Relaxed structures: P6/mmm CoSn(10-10) on Pca21 Bi2MoO6(110)

4 cells of CoSn(10-10) on 1 of Bi2MoO6(110), with [1-210] along [001]; the film is strained by +4.6% and +2.3% in the plane and −2.1% along its normal. The learned potential PET-MAD placed the film on the substrate, for up to three pairs of terminations. DFT then relaxed up to 6 Å on each side of the interface, with the rest of the substrate held and the rest of the film rigid, and the same atoms of each slab alone.

The interface (32 Bi, 36 Co, 16 Mo, 96 O and 36 Sn atoms), relaxed in r2SCAN+rVV10:
216
Lattice="5.4732 0 0 0 17.0845 0 0 0 48" pbc="T T F"
O 1.805 2.873 7.027
O 1.333 10.657 7.299
O 4.07 1.402 7.535
Bi 0.335 16.858 7.634
Bi 0.067 8.243 7.83
O 3.534 12.231 7.945
Mo 2.729 2.27 8.325
O 3.454 9.214 8.357
Mo 2.614 10.861 8.45
O 1.478 6.676 8.491
O 1.589 15.297 8.538
O 4.325 6.662 8.593
O 4.453 15.603 8.599
O 1.447 1.08 9.064
O 3.134 3.727 9.267
Bi 0.144 13.782 9.268
Bi 0.145 5.052 9.373
O 0.622 8.838 9.808
O 1.664 11.3 9.949
Bi 2.816 7.371 10.009
O 4.088 1.37 10.153
O 4.311 10.909 10.21
Bi 2.829 15.921 10.255
O 0.656 3.071 10.986
O 1.565 5.706 10.999
O 1.555 14.162 11.024
O 4.313 14.228 10.977
O 0.536 16.68 10.971
O 4.324 5.653 11.094
Mo 0.134 10.173 11.096
Mo 0.053 1.351 11.152
Bi 2.773 4.098 11.84
O 2.004 9.34 12.081
Bi 2.791 12.569 12.058
O 2.045 1.321 12.243
O 0.561 11.595 12.156
O 4.746 9.188 12.307
Bi 0.076 15.032 12.691
O 4.786 1.287 12.761
O 3.339 16.048 12.816
Bi 0.018 6.427 12.89
O 3.249 7.316 13.464
Mo 2.839 0.559 13.625
O 1.545 4.821 13.618
Mo 2.839 9.119 13.631
O 4.35 13.405 13.645
O 4.282 4.788 13.714
O 1.613 13.38 13.719
O 3.339 10.878 13.957
Bi 0.076 11.761 14.474
O 3.249 2.093 14.586
O 1.467 17.037 14.56
Bi 0.018 3.148 14.671
O 1.467 9.033 14.742
O 4.203 16.822 15.196
Bi 2.755 5.623 15.268
O 0.512 6.678 15.352
O 4.203 8.818 15.378
Bi 2.813 14.094 15.464
O 0.602 14.977 15.982
O 1.545 3.982 16.224
O 4.35 12.475 16.219
O 4.282 3.95 16.32
Mo 0.102 8.211 16.314
O 1.613 12.45 16.294
Mo 0.102 16.736 16.308
O 0.512 1.454 16.475
Bi 2.755 2.344 17.048
O 0.602 9.807 17.122
Bi 2.813 10.823 17.247
O 2.032 7.604 17.251
O 2.032 16.649 17.421
O 4.769 7.452 17.703
Bi 0.076 13.278 17.877
O 4.769 16.496 17.873
O 3.339 14.294 18.002
Bi 0.018 4.673 18.076
O 3.249 5.562 18.65
O 1.545 3.067 18.804
Mo 2.839 7.365 18.817
O 4.35 11.651 18.83
Mo 2.839 15.89 18.81
O 4.282 3.034 18.9
O 1.613 11.626 18.905
O 3.339 9.124 19.143
Bi 0.076 10.007 19.66
O 1.467 15.283 19.746
O 3.249 0.339 19.772
Bi 0.018 1.394 19.856
O 1.467 7.279 19.928
O 4.203 15.068 20.382
Bi 2.755 3.869 20.454
O 0.512 4.924 20.538
O 4.203 7.063 20.564
Bi 2.813 12.34 20.65
O 0.602 13.223 21.167
O 1.545 2.228 21.41
O 4.35 10.721 21.405
O 4.282 2.196 21.506
Mo 0.102 6.457 21.5
O 1.613 10.696 21.48
Mo 0.102 14.982 21.494
O 0.512 16.785 21.66
Bi 2.722 0.587 22.295
O 2.068 5.796 22.38
O 0.601 8.023 22.36
Bi 2.769 9.051 22.417
O 2.096 14.808 22.467
O 4.798 5.669 22.873
Bi 0.08 11.527 23.082
O 4.839 14.748 23.082
Bi 0.031 2.926 23.217
O 3.435 12.598 23.567
O 3.354 3.879 23.973
Mo 2.835 5.624 23.97
O 4.31 9.909 23.954
Mo 2.844 14.296 23.985
O 1.545 1.338 24.077
O 4.273 1.337 24.085
O 1.634 9.827 24.148
O 3.356 7.404 24.207
O 3.199 16.024 24.577
Bi 5.311 8.258 24.902
O 1.441 5.537 25.01
O 1.482 13.897 24.993
Bi 5.208 16.779 25.094
O 0.164 11.601 25.647
O 0.251 3.135 25.665
Bi 2.799 10.709 25.74
Bi 2.704 2.135 25.754
O 4.366 5.733 25.955
O 4.401 14.193 25.968
O 4.001 8.993 26.484
O 4.016 0.422 26.712
Mo 5.448 4.527 26.715
Mo 5.464 12.969 26.723
O 1.322 1.022 27.082
O 1.429 9.71 27.134
Bi 2.347 7.683 27.38
Bi 2.313 16.134 27.401
O 1.518 4.951 27.523
O 1.542 13.376 27.532
O 4.448 3.785 28.058
O 4.464 12.258 28.095
Co 1.619 1.194 28.996
Co 1.675 9.742 29.036
Sn 4.306 1.449 29.14
Co 1.525 5.678 29.232
Sn 4.349 9.984 29.192
Co 1.539 14.187 29.224
Sn 4.261 5.708 29.344
Sn 4.284 14.201 29.346
Sn 1.57 3.406 30.437
Sn 1.589 11.952 30.475
Sn 1.56 7.778 30.635
Sn 1.549 16.314 30.612
Co 0.196 1.343 31.333
Co 2.911 1.337 31.369
Co 0.242 5.582 31.419
Co 2.856 5.564 31.425
Co 0.225 9.892 31.364
Co 2.931 9.884 31.393
Co 0.251 14.126 31.425
Co 2.867 14.108 31.425
Sn 4.297 3.464 32.029
Sn 4.312 12.011 32.043
Sn 4.297 7.737 32.063
Sn 4.287 16.282 32.052
Co 4.31 1.338 33.543
Sn 1.558 1.345 33.563
Sn 1.556 5.582 33.617
Co 4.293 5.592 33.563
Sn 1.571 9.886 33.581
Co 4.321 9.88 33.552
Sn 1.562 14.133 33.618
Co 4.298 14.142 33.564
Sn 4.308 3.466 35.067
Sn 4.308 7.737 35.067
Sn 4.308 12.008 35.067
Sn 4.308 16.279 35.067
Co 0.2 1.331 35.78
Co 2.936 1.332 35.776
Co 0.2 5.603 35.78
Co 2.936 5.603 35.776
Co 0.2 9.874 35.78
Co 2.936 9.874 35.776
Co 0.2 14.145 35.78
Co 2.936 14.146 35.776
Sn 1.572 3.467 36.532
Sn 1.572 7.738 36.532
Sn 1.572 12.009 36.532
Sn 1.572 16.28 36.532
Sn 4.3 1.324 37.93
Sn 4.3 5.595 37.93
Sn 4.3 9.866 37.93
Sn 4.3 14.138 37.93
Co 1.562 1.332 38.028
Co 1.562 5.603 38.028
Co 1.562 9.874 38.028
Co 1.562 14.145 38.028
Sn 1.568 3.467 39.637
Sn 1.568 7.738 39.637
Sn 1.568 12.01 39.637
Sn 1.568 16.281 39.637
Co 0.12 1.332 40.066
Co 3.009 1.329 40.067
Co 0.12 5.603 40.066
Co 3.009 5.6 40.067
Co 0.12 9.874 40.066
Co 3.009 9.871 40.067
Co 0.12 14.146 40.066
Co 3.009 14.142 40.067
Sn 4.304 3.466 40.871
Sn 4.304 7.737 40.871
Sn 4.304 12.009 40.871
Sn 4.304 16.28 40.871

The strained slab of P6/mmm CoSn(10-10) alone (36 Co and 36 Sn atoms), relaxed in r2SCAN+rVV10:
72
Lattice="5.4732 0 0 0 17.0845 0 0 0 25.6" pbc="T T F"
Co 1.599 1.3 6.996
Sn 4.335 1.3 6.988
Co 1.599 5.571 6.996
Sn 4.335 5.571 6.988
Co 1.599 9.842 6.996
Sn 4.335 9.842 6.988
Co 1.599 14.113 6.996
Sn 4.335 14.114 6.988
Sn 1.598 3.436 8.247
Sn 1.598 7.707 8.247
Sn 1.598 11.978 8.247
Sn 1.598 16.249 8.247
Co 0.261 1.3 9.153
Co 2.937 1.3 9.153
Co 0.261 5.571 9.153
Co 2.937 5.571 9.153
Co 0.261 9.843 9.153
Co 2.937 9.843 9.153
Co 0.261 14.114 9.153
Co 2.937 14.114 9.153
Sn 4.335 3.436 9.799
Sn 4.335 7.707 9.799
Sn 4.335 11.978 9.799
Sn 4.335 16.249 9.799
Co 4.336 1.3 11.321
Co 4.336 5.571 11.321
Co 4.336 9.842 11.321
Co 4.336 14.114 11.321
Sn 1.599 1.301 11.35
Sn 1.599 5.572 11.35
Sn 1.599 9.843 11.35
Sn 1.599 14.114 11.35
Sn 4.34 3.436 12.828
Sn 4.34 7.707 12.828
Sn 4.34 11.978 12.828
Sn 4.34 16.25 12.828
Co 0.232 1.302 13.541
Co 2.967 1.302 13.537
Co 0.232 5.573 13.541
Co 2.967 5.574 13.537
Co 0.232 9.844 13.541
Co 2.967 9.845 13.537
Co 0.232 14.115 13.541
Co 2.967 14.116 13.537
Sn 1.604 3.437 14.293
Sn 1.604 7.708 14.293
Sn 1.604 11.979 14.293
Sn 1.604 16.25 14.293
Sn 4.332 1.295 15.691
Sn 4.332 5.566 15.691
Sn 4.332 9.837 15.691
Sn 4.332 14.108 15.691
Co 1.594 1.302 15.789
Co 1.594 5.573 15.789
Co 1.594 9.845 15.789
Co 1.594 14.116 15.789
Sn 1.6 3.438 17.398
Sn 1.6 7.709 17.398
Sn 1.6 11.98 17.398
Sn 1.6 16.251 17.398
Co 0.152 1.302 17.827
Co 3.04 1.299 17.828
Co 0.152 5.574 17.827
Co 3.04 5.57 17.828
Co 0.152 9.845 17.827
Co 3.04 9.842 17.828
Co 0.152 14.116 17.827
Co 3.04 14.113 17.828
Sn 4.336 3.437 18.632
Sn 4.336 7.708 18.632
Sn 4.336 11.979 18.632
Sn 4.336 16.25 18.632

The interface (32 Bi, 36 Co, 16 Mo, 96 O and 36 Sn atoms), relaxed in r2SCAN+rVV10:
216
Lattice="5.4732 0 0 0 17.0845 0 0 0 48" pbc="T T F"
O 0.697 9.064 7.144
O 3.95 1.252 7.485
Bi 2.597 7.65 7.735
O 3.897 10.589 7.652
Bi 2.861 15.904 7.804
O 0.594 2.971 7.955
O 0.784 16.944 8.192
O 1.363 6.086 8.38
Mo 5.331 9.983 8.409
O 4.263 14.313 8.443
Mo 5.38 1.454 8.453
O 1.613 14.321 8.534
O 3.959 6.139 8.603
Bi 2.696 4.416 9.115
O 0.618 11.402 9.205
Bi 2.899 12.709 9.311
O 1.978 8.911 9.402
O 4.657 8.853 9.653
O 3.302 16.394 9.845
O 1.846 1.679 9.873
Bi 0.114 15.009 9.981
O 4.658 1.554 10.119
Bi 5.405 6.489 10.2
O 4.232 4.694 10.927
O 1.545 4.79 10.899
Mo 2.803 0.761 10.99
O 3.235 7.248 11.044
Mo 2.844 9.025 11.021
O 4.356 13.387 10.983
O 3.429 10.749 11.094
O 1.617 13.361 11.069
Bi 0.113 11.794 11.831
Bi 5.464 3.138 12.005
O 1.579 17.007 11.951
O 3.255 2.133 12.11
O 1.462 9.11 12.11
O 4.285 16.804 12.47
Bi 2.745 5.552 12.63
O 0.512 6.678 12.716
O 4.203 8.818 12.742
Bi 2.813 14.094 12.828
O 0.602 14.977 13.346
O 1.545 3.982 13.588
O 4.35 12.475 13.584
O 4.282 3.95 13.684
Mo 0.102 8.211 13.678
O 1.613 12.45 13.658
Mo 0.102 16.736 13.672
O 0.512 1.454 13.839
Bi 2.755 2.344 14.412
O 0.602 9.807 14.486
O 2.032 7.604 14.615
Bi 2.813 10.823 14.611
O 2.032 16.649 14.785
O 4.769 7.452 15.067
Bi 0.076 13.278 15.241
O 4.769 16.496 15.237
Bi 0.018 4.673 15.44
O 3.339 14.294 15.366
O 3.249 5.562 16.014
O 1.545 3.067 16.168
Mo 2.839 7.365 16.18
O 4.35 11.651 16.194
Mo 2.839 15.89 16.174
O 4.282 3.034 16.264
O 1.613 11.626 16.269
O 3.339 9.124 16.507
Bi 0.076 10.007 17.024
O 3.249 0.339 17.136
O 1.467 15.283 17.11
Bi 0.018 1.394 17.22
O 1.467 7.279 17.292
O 4.203 15.068 17.746
Bi 2.755 3.869 17.817
O 0.512 4.924 17.902
O 4.203 7.063 17.928
Bi 2.813 12.34 18.014
O 0.602 13.223 18.531
O 1.545 2.228 18.774
O 1.613 10.696 18.844
O 4.35 10.721 18.769
O 4.282 2.196 18.87
Mo 0.102 6.457 18.863
Mo 0.102 14.982 18.857
O 0.512 16.785 19.024
Bi 2.755 0.59 19.598
O 0.602 8.053 19.672
O 2.032 5.85 19.801
Bi 2.813 9.069 19.797
O 2.032 14.895 19.971
O 4.769 5.697 20.253
Bi 0.076 11.524 20.427
O 4.769 14.742 20.423
Bi 0.018 2.919 20.626
O 3.339 12.54 20.552
O 3.249 3.808 21.199
O 1.545 1.313 21.354
O 4.282 1.28 21.45
Mo 2.839 5.611 21.366
O 4.35 9.897 21.38
Mo 2.839 14.135 21.36
O 1.613 9.872 21.454
O 3.339 7.37 21.692
Bi 0.023 8.246 22.222
O 1.428 13.557 22.262
O 1.451 5.525 22.448
O 3.274 15.641 22.373
Bi 5.45 16.758 22.478
O 4.189 13.221 22.835
Bi 2.722 2.158 22.974
O 0.464 3.151 22.981
O 4.192 5.342 23.08
Bi 2.79 10.554 23.204
O 0.692 11.461 23.702
Mo 0.106 13.211 23.919
Mo 0.086 4.665 23.974
O 4.375 8.954 24.015
O 4.266 0.504 24.145
O 1.483 0.58 24.152
O 1.628 8.941 24.171
O 0.368 15.016 24.189
O 2.023 3.976 24.786
O 0.61 6.226 24.865
Bi 2.788 16.046 24.904
O 2.097 13.318 25.032
Bi 2.86 7.34 25.128
O 4.732 3.906 25.334
O 4.739 12.905 25.475
Bi 0.142 9.655 25.721
O 3.222 10.764 25.869
Bi 0.024 1.054 25.975
Mo 2.746 3.764 26.413
Mo 2.866 12.443 26.379
O 3.348 2.087 26.56
O 4.373 8.039 26.559
O 4.311 16.364 26.551
O 3.269 5.481 26.877
O 1.542 8.023 26.867
O 1.506 16.607 26.873
Bi 0.15 6.295 27.176
Bi 0.248 14.769 27.173
O 1.191 3.643 27.314
O 1.386 12.163 27.369
O 3.688 13.527 27.709
Co 1.418 8.03 28.903
Co 1.291 16.527 28.903
Co 1.274 3.683 29.133
Sn 4.023 8.33 29.164
Co 1.252 12.065 29.166
Sn 3.99 16.724 29.163
Sn 4.046 3.595 29.313
Sn 4.092 11.922 29.268
Sn 1.291 1.522 30.411
Sn 1.359 5.897 30.389
Sn 1.325 14.38 30.364
Sn 1.311 10.034 30.539
Co 2.668 7.969 31.336
Co 5.445 7.966 31.306
Co 2.62 12.261 31.328
Co 2.628 16.504 31.308
Co 5.451 16.506 31.309
Co 0.021 3.7 31.367
Co 2.609 3.698 31.361
Co 5.472 12.271 31.38
Sn 4.07 5.827 31.946
Sn 4.049 14.372 31.933
Sn 4.043 1.564 31.988
Sn 4.051 10.119 32.035
Co 4.049 3.703 33.496
Sn 1.307 7.948 33.521
Co 4.052 7.953 33.479
Sn 1.323 12.266 33.545
Co 4.043 12.262 33.506
Sn 1.302 16.496 33.516
Co 4.037 16.502 33.467
Sn 1.313 3.708 33.558
Sn 4.049 1.564 35.003
Sn 4.049 5.835 35.003
Sn 4.049 10.106 35.003
Sn 4.049 14.377 35.003
Co 2.677 3.701 35.713
Co 5.414 3.7 35.716
Co 2.677 7.972 35.713
Co 5.414 7.971 35.716
Co 2.677 12.243 35.713
Co 5.414 12.243 35.716
Co 2.677 16.514 35.713
Co 5.414 16.514 35.716
Sn 1.313 1.565 36.468
Sn 1.313 5.836 36.468
Sn 1.313 10.107 36.468
Sn 1.313 14.378 36.468
Sn 4.041 3.693 37.867
Sn 4.041 7.964 37.867
Sn 4.041 12.235 37.867
Sn 4.041 16.506 37.867
Co 1.303 3.701 37.965
Co 1.303 7.972 37.965
Co 1.303 12.243 37.965
Co 1.303 16.514 37.965
Sn 1.309 1.565 39.573
Sn 1.309 5.836 39.573
Sn 1.309 10.107 39.573
Sn 1.309 14.378 39.573
Co 2.749 3.698 40.004
Co 5.335 3.701 40.002
Co 2.749 7.969 40.004
Co 5.335 7.972 40.002
Co 2.749 12.24 40.004
Co 5.335 12.243 40.002
Co 2.749 16.511 40.004
Co 5.335 16.515 40.002
Sn 4.045 1.564 40.808
Sn 4.045 5.835 40.808
Sn 4.045 10.106 40.808
Sn 4.045 14.377 40.808

The interface (32 Bi, 36 Co, 16 Mo, 96 O and 36 Sn atoms), relaxed in r2SCAN+rVV10:
216
Lattice="5.4732 0 0 0 17.0845 0 0 0 48" pbc="T T F"
O 0.697 9.064 7.178
O 3.95 1.252 7.519
O 3.897 10.589 7.685
Bi 2.597 7.65 7.769
Bi 2.861 15.904 7.838
O 0.594 2.971 7.988
O 0.784 16.944 8.225
O 1.363 6.086 8.413
Mo 5.331 9.983 8.442
Mo 5.38 1.454 8.487
O 4.263 14.313 8.476
O 3.959 6.139 8.636
O 1.613 14.321 8.567
Bi 2.696 4.416 9.149
O 0.618 11.402 9.238
Bi 2.899 12.709 9.344
O 1.978 8.911 9.435
O 4.657 8.853 9.687
O 1.846 1.679 9.906
O 3.302 16.394 9.878
Bi 0.114 15.009 10.014
O 4.658 1.554 10.152
Bi 5.405 6.489 10.233
O 1.545 4.79 10.932
Mo 2.803 0.761 11.023
O 4.232 4.694 10.96
O 4.356 13.387 11.016
O 3.235 7.248 11.078
Mo 2.844 9.025 11.055
O 3.429 10.749 11.128
O 1.617 13.361 11.102
Bi 0.113 11.794 11.864
Bi 5.464 3.138 12.038
O 1.579 17.007 11.985
O 3.255 2.133 12.143
O 1.462 9.11 12.143
O 4.285 16.804 12.504
Bi 2.745 5.552 12.663
O 0.512 6.678 12.749
O 4.203 8.818 12.775
Bi 2.813 14.094 12.862
O 0.602 14.977 13.379
O 1.545 3.982 13.622
O 4.35 12.475 13.617
O 4.282 3.95 13.717
Mo 0.102 8.211 13.711
O 1.613 12.45 13.691
Mo 0.102 16.736 13.705
O 0.512 1.454 13.872
Bi 2.755 2.344 14.445
O 0.602 9.807 14.52
O 2.032 7.604 14.648
Bi 2.813 10.823 14.645
O 2.032 16.649 14.818
O 4.769 7.452 15.101
Bi 0.076 13.278 15.274
O 4.769 16.496 15.271
O 3.339 14.294 15.399
Bi 0.018 4.673 15.473
O 3.249 5.562 16.047
O 1.545 3.067 16.201
Mo 2.839 7.365 16.214
O 4.35 11.651 16.227
Mo 2.839 15.89 16.208
O 4.282 3.034 16.297
O 1.613 11.626 16.302
O 3.339 9.124 16.54
Bi 0.076 10.007 17.057
O 1.467 15.283 17.143
O 3.249 0.339 17.169
Bi 0.018 1.394 17.254
O 1.467 7.279 17.325
O 4.203 15.068 17.779
Bi 2.755 3.869 17.851
O 0.512 4.924 17.935
O 4.203 7.063 17.961
Bi 2.813 12.34 18.047
O 0.602 13.223 18.565
O 1.545 2.228 18.807
O 4.35 10.721 18.802
O 4.282 2.196 18.903
Mo 0.102 6.457 18.897
O 1.613 10.696 18.877
Mo 0.102 14.982 18.891
O 0.512 16.785 19.058
Bi 2.755 0.59 19.631
O 0.602 8.053 19.705
O 2.032 5.85 19.834
Bi 2.813 9.069 19.83
O 2.032 14.895 20.004
O 4.769 5.697 20.286
Bi 0.076 11.524 20.46
O 4.769 14.742 20.456
O 3.339 12.54 20.585
Bi 0.018 2.919 20.659
O 3.249 3.808 21.233
O 1.545 1.313 21.387
Mo 2.839 5.611 21.399
O 4.35 9.897 21.413
Mo 2.839 14.135 21.393
O 4.282 1.28 21.483
O 1.613 9.872 21.488
O 3.339 7.37 21.726
Bi 0.053 8.248 22.252
O 1.409 13.623 22.294
O 1.411 5.476 22.399
O 3.293 15.65 22.401
Bi 0.035 16.671 22.433
O 4.128 13.22 22.879
Bi 2.808 2.126 22.992
Bi 2.775 10.594 23.197
O 4.106 5.369 23.33
O 0.533 3.154 23.39
O 0.678 11.474 23.597
O 1.579 0.438 24.021
Mo 0.039 13.208 23.981
O 4.335 0.515 24.073
O 1.678 8.929 24.082
O 4.433 8.911 24.111
Mo 5.454 4.669 24.239
O 0.206 15.03 24.204
O 0.979 5.962 24.911
Bi 3.031 16.053 24.904
O 1.932 13.263 25.059
Bi 2.899 7.55 25.279
O 2.43 2.725 25.493
O 4.705 12.736 25.483
Bi 0.374 1.326 25.724
O 4.764 3.951 25.716
Bi 0.142 9.876 25.686
O 3.107 10.77 25.819
Mo 2.737 12.437 26.392
O 4.516 16.772 26.643
O 1.49 8.401 26.689
O 1.869 17.061 26.69
O 4.267 8.533 26.922
Mo 2.965 3.368 27.064
O 2.847 5.199 27.18
O 3.512 13.821 27.351
Bi 0.293 6.834 27.736
O 1.542 12.022 27.661
Bi 0.46 15.231 27.681
O 1.46 2.806 27.884
O 4.082 2.123 27.976
Sn 3.274 0.13 28.332
Sn 3.246 9.281 28.812
Sn 3.121 5.305 29.339
Sn 3.256 13.709 29.417
Co 1.799 11.554 29.509
Co 4.456 3.046 29.744
Co 1.704 3.141 29.713
Co 1.777 7.333 29.895
Co 4.413 11.468 29.941
Co 1.863 15.809 29.895
Co 4.672 15.792 29.896
Co 4.499 7.311 29.977
Sn 0.481 0.909 30.384
Sn 0.451 9.464 30.374
Sn 0.373 5.12 30.566
Sn 0.48 13.588 30.556
Sn 3.149 2.928 31.942
Co 0.419 2.995 31.968
Co 0.443 7.308 32.008
Sn 3.141 11.448 32.031
Co 0.528 11.494 31.973
Co 0.508 15.835 32.004
Sn 3.153 7.36 32.102
Sn 3.23 15.907 32.062
Sn 0.463 0.873 33.482
Sn 0.463 5.134 33.534
Sn 0.462 9.413 33.501
Sn 0.469 13.676 33.523
Co 1.831 3.002 34.218
Co 4.566 3.003 34.215
Co 1.831 7.273 34.218
Co 4.566 7.274 34.215
Co 1.831 11.544 34.218
Co 4.566 11.545 34.215
Co 1.831 15.815 34.218
Co 4.566 15.816 34.215
Sn 3.203 0.865 34.926
Sn 3.203 5.136 34.926
Sn 3.203 9.407 34.926
Sn 3.203 13.678 34.926
Sn 0.459 2.993 36.41
Co 3.196 3.001 36.425
Sn 0.459 7.264 36.41
Co 3.196 7.272 36.425
Sn 0.459 11.535 36.41
Co 3.196 11.543 36.425
Sn 0.459 15.806 36.41
Co 3.196 15.815 36.425
Sn 3.196 0.865 37.942
Sn 3.196 5.136 37.942
Sn 3.196 9.407 37.942
Sn 3.196 13.678 37.942
Co 1.792 3.001 38.617
Co 4.596 3 38.62
Co 1.792 7.272 38.617
Co 4.596 7.271 38.62
Co 1.792 11.543 38.617
Co 4.596 11.542 38.62
Co 1.792 15.815 38.617
Co 4.596 15.813 38.62
Sn 0.46 0.862 39.466
Sn 0.46 5.133 39.466
Sn 0.46 9.405 39.466
Sn 0.46 13.676 39.466
Co 0.462 2.997 40.74
Co 0.462 7.268 40.74
Co 0.462 11.539 40.74
Co 0.462 15.81 40.74
Sn 3.194 2.986 40.787
Sn 3.194 7.258 40.787
Sn 3.194 11.529 40.787
Sn 3.194 15.8 40.787

The strained slab of P6/mmm CoSn(10-10) alone (36 Co and 36 Sn atoms), relaxed in r2SCAN+rVV10:
72
Lattice="5.4732 0 0 0 17.0845 0 0 0 25.6" pbc="T T F"
Sn 3.178 0.888 7.058
Sn 3.178 5.159 7.058
Sn 3.178 9.431 7.058
Sn 3.178 13.702 7.058
Co 1.9 3.024 7.788
Co 4.457 3.024 7.789
Co 1.9 7.295 7.788
Co 4.457 7.295 7.789
Co 1.9 11.566 7.788
Co 4.457 11.566 7.789
Co 1.9 15.837 7.788
Co 4.457 15.837 7.789
Sn 0.442 0.888 8.209
Sn 0.442 5.159 8.209
Sn 0.442 9.43 8.209
Sn 0.442 13.702 8.209
Co 0.442 3.024 9.802
Co 0.442 7.295 9.802
Co 0.442 11.566 9.802
Co 0.442 15.837 9.802
Sn 3.178 3.024 9.933
Sn 3.178 7.295 9.933
Sn 3.178 11.567 9.933
Sn 3.178 15.838 9.933
Sn 0.444 0.888 11.31
Sn 0.444 5.16 11.31
Sn 0.444 9.431 11.31
Sn 0.444 13.702 11.31
Co 1.811 3.024 12.064
Co 4.546 3.025 12.061
Co 1.811 7.296 12.064
Co 4.546 7.296 12.061
Co 1.811 11.567 12.064
Co 4.546 11.568 12.061
Co 1.811 15.838 12.064
Co 4.546 15.839 12.061
Sn 3.183 0.887 12.772
Sn 3.183 5.159 12.772
Sn 3.183 9.43 12.772
Sn 3.183 13.701 12.772
Sn 0.439 3.016 14.257
Co 3.177 3.024 14.271
Sn 0.439 7.287 14.257
Co 3.177 7.295 14.271
Sn 0.439 11.558 14.257
Co 3.177 11.566 14.271
Sn 0.439 15.829 14.257
Co 3.177 15.837 14.271
Sn 3.176 0.887 15.789
Sn 3.176 5.159 15.789
Sn 3.176 9.43 15.789
Sn 3.176 13.701 15.789
Co 1.772 3.024 16.463
Co 4.576 3.022 16.466
Co 1.772 7.295 16.463
Co 4.576 7.293 16.466
Co 1.772 11.566 16.463
Co 4.576 11.565 16.466
Co 1.772 15.837 16.463
Co 4.576 15.836 16.466
Sn 0.441 0.885 17.312
Sn 0.441 5.156 17.312
Sn 0.441 9.427 17.312
Sn 0.441 13.698 17.312
Co 0.442 3.02 18.587
Sn 3.174 3.009 18.634
Co 0.442 7.291 18.587
Sn 3.174 7.28 18.634
Co 0.442 11.562 18.587
Sn 3.174 11.551 18.634
Co 0.442 15.833 18.587
Sn 3.174 15.822 18.634
